Relaxed structures from a DFT study of a free-standing (001) film of 6 cation layers cut from monoclinic (P21/c) ZrO2; with 2 × (O replaced by NH) on each face per 27 Å² cell

They can include metastable forms, forms that only their symmetry keeps from distorting, and reference structures, such as a clean host or a free molecule. Many lattices were held, and may come from another functional. Learned potentials proposed many of the starting structures, and made any amorphous part.

A film (4 H, 4 N, 20 O and 12 Zr atoms), relaxed in r2SCAN+rVV10:
40
Lattice="5.1297 0 0 0 5.2336 0 0 0 31" pbc="T T F"
H 1.625 3.709 7.014
H 0.672 4.962 7.426
O 4.297 1.397 7.82
N 1.297 4.248 7.819
Zr 3.018 0.262 8.824
Zr 0.069 2.716 9.143
O 1.707 1.553 9.508
N 3.735 3.948 9.928
O 4.139 1.314 10.44
O 1.011 3.641 10.873
Zr 2.619 2.461 11.364
Zr 4.865 5 11.706
O 1.368 1.004 12.117
O 3.302 3.929 12.711
O 3.732 1.369 13.02
O 0.549 4.255 13.556
Zr 2.174 0.259 13.971
Zr 4.423 2.864 14.381
O 0.938 1.664 14.774
O 2.867 3.986 15.345
O 3.309 1.315 15.651
O 0.109 3.636 16.223
Zr 1.754 2.437 16.616
Zr 4.002 5.042 17.025
O 0.498 1.046 17.44
O 2.445 3.933 17.976
O 2.874 1.372 18.286
O 4.809 4.297 18.88
Zr 1.311 0.303 19.291
Zr 3.557 2.842 19.633
O 0.034 1.659 20.125
O 2.036 3.988 20.556
N 2.44 1.355 21.068
O 4.469 3.749 21.489
Zr 0.977 2.587 21.853
Zr 3.159 5.041 22.172
N 4.881 1.051 23.177
O 1.88 3.905 23.176
H 0.375 0.335 23.567
H 4.555 1.586 23.986

A film (4 H, 4 N, 20 O and 12 Zr atoms), relaxed in r2SCAN+rVV10:
40
Lattice="5.1297 0 0 0 5.2336 0 0 0 31.5" pbc="T T F"
H 3.87 1.606 6.98
H 4.978 0.592 7.614
N 4.204 1.218 7.861
O 1.231 4.151 8.341
Zr 2.743 0.03 9.109
Zr 0.127 2.803 9.426
O 1.653 1.503 9.791
N 3.688 3.884 10.223
O 4.114 1.253 10.64
O 1.005 3.626 11.145
Zr 2.638 2.387 11.608
Zr 4.822 4.994 11.961
O 1.351 0.962 12.372
O 3.28 3.881 12.971
O 3.726 1.322 13.253
O 0.515 4.238 13.825
Zr 2.152 0.214 14.219
Zr 4.403 2.831 14.633
O 0.926 1.636 15.012
O 2.843 3.945 15.605
O 3.293 1.271 15.887
O 0.08 3.58 16.48
Zr 1.733 2.384 16.859
Zr 3.985 5.002 17.273
O 0.491 0.979 17.667
O 2.409 3.895 18.239
O 2.855 1.335 18.522
O 4.782 4.257 19.122
Zr 1.312 0.223 19.532
Zr 3.496 2.829 19.884
O 5.129 1.592 20.346
O 2.019 3.963 20.854
N 2.443 1.331 21.271
O 4.478 3.711 21.704
Zr 0.872 2.408 22.069
Zr 3.382 5.179 22.385
O 4.897 1.062 23.15
N 1.916 3.999 23.634
H 1.14 4.628 23.869
H 2.243 3.618 24.52

A film (4 H, 4 N, 20 O and 12 Zr atoms), relaxed in r2SCAN+rVV10:
40
Lattice="5.1297 0 0 0 5.2336 0 0 0 30.9" pbc="T T F"
H 1.528 3.713 6.979
H 0.622 4.987 7.375
O 4.21 1.419 7.664
N 1.21 4.255 7.788
Zr 3.017 0.292 8.747
Zr 0.005 2.611 9.075
O 1.673 1.575 9.347
O 3.63 3.869 9.792
N 4.075 1.241 10.329
O 0.929 3.623 10.772
Zr 2.58 2.393 11.284
Zr 4.854 5.014 11.651
O 1.348 0.985 12.062
O 3.285 3.903 12.593
O 3.707 1.344 12.979
O 0.527 4.251 13.523
Zr 2.172 0.225 13.924
Zr 4.419 2.837 14.309
O 0.936 1.639 14.707
O 2.862 3.946 15.273
O 3.3 1.272 15.599
O 0.095 3.585 16.173
Zr 1.746 2.393 16.558
Zr 3.998 4.998 16.967
O 0.498 0.996 17.378
O 2.44 3.889 17.914
O 2.87 1.328 18.23
O 4.801 4.257 18.826
Zr 1.31 0.255 19.234
Zr 3.555 2.795 19.574
O 0.036 1.619 20.062
O 2.034 3.941 20.498
N 2.439 1.307 21.011
O 4.466 3.7 21.433
Zr 0.975 2.539 21.795
Zr 3.156 4.992 22.116
N 4.876 1.006 23.119
O 1.875 3.858 23.119
H 0.37 0.295 23.517
H 4.546 1.548 23.921

A film (4 H, 4 N, 20 O and 12 Zr atoms), relaxed in r2SCAN+rVV10:
40
Lattice="5.1297 0 0 0 5.2336 0 0 0 31.3" pbc="T T F"
H 3.867 1.575 7.024
H 4.971 0.563 7.669
N 4.197 1.193 7.909
O 1.224 4.127 8.38
Zr 2.731 0.009 9.157
Zr 0.12 2.784 9.468
O 1.641 1.481 9.84
N 3.683 3.864 10.266
O 4.103 1.235 10.688
O 1.002 3.615 11.182
Zr 2.629 2.37 11.655
Zr 4.815 4.976 12.005
O 1.34 0.948 12.423
O 3.275 3.863 13.014
O 3.716 1.302 13.304
O 0.513 4.21 13.864
Zr 2.142 0.194 14.269
Zr 4.399 2.81 14.679
O 0.914 1.61 15.069
O 2.839 3.924 15.647
O 3.284 1.252 15.942
O 0.08 3.572 16.523
Zr 1.729 2.374 16.911
Zr 3.974 4.981 17.323
O 0.473 0.982 17.735
O 2.417 3.87 18.274
O 2.849 1.31 18.581
O 4.781 4.238 19.179
Zr 1.286 0.24 19.587
Zr 3.531 2.78 19.93
O 0.01 1.6 20.42
O 2.011 3.926 20.854
N 2.415 1.292 21.364
O 4.443 3.686 21.787
Zr 0.952 2.525 22.15
Zr 3.133 4.979 22.47
N 4.852 0.993 23.475
O 1.854 3.844 23.473
H 0.346 0.282 23.874
H 4.52 1.535 24.276

A film (4 H, 4 N, 20 O and 12 Zr atoms), relaxed in r2SCAN+rVV10:
40
Lattice="5.1297 0 0 0 5.2336 0 0 0 30.9" pbc="T T F"
H 1.524 3.702 6.995
H 0.613 4.977 7.378
O 4.194 1.416 7.677
N 1.2 4.249 7.799
Zr 3.002 0.289 8.76
Zr 5.121 2.608 9.086
O 1.66 1.572 9.36
O 3.618 3.867 9.803
N 4.062 1.24 10.343
O 0.918 3.623 10.783
Zr 2.568 2.394 11.296
Zr 4.843 5.014 11.661
O 1.338 0.984 12.071
O 3.276 3.903 12.602
O 3.698 1.344 12.996
O 0.515 4.256 13.536
Zr 2.16 0.227 13.936
Zr 4.413 2.839 14.32
O 0.933 1.649 14.714
O 2.858 3.952 15.277
O 3.29 1.278 15.624
O 0.085 3.582 16.187
Zr 1.737 2.392 16.581
Zr 3.988 5.004 16.965
O 0.503 0.976 17.365
O 2.45 3.888 17.905
O 2.872 1.329 18.299
O 4.809 4.248 18.83
Zr 1.304 0.218 19.24
Zr 3.578 2.839 19.605
O 0.099 1.609 20.118
N 2.083 3.991 20.559
O 2.527 1.364 21.098
O 4.486 3.659 21.542
Zr 1.024 2.623 21.815
Zr 3.142 4.942 22.142
N 4.944 0.983 23.102
O 1.95 3.815 23.224
H 0.402 0.255 23.523
H 4.62 1.53 23.905
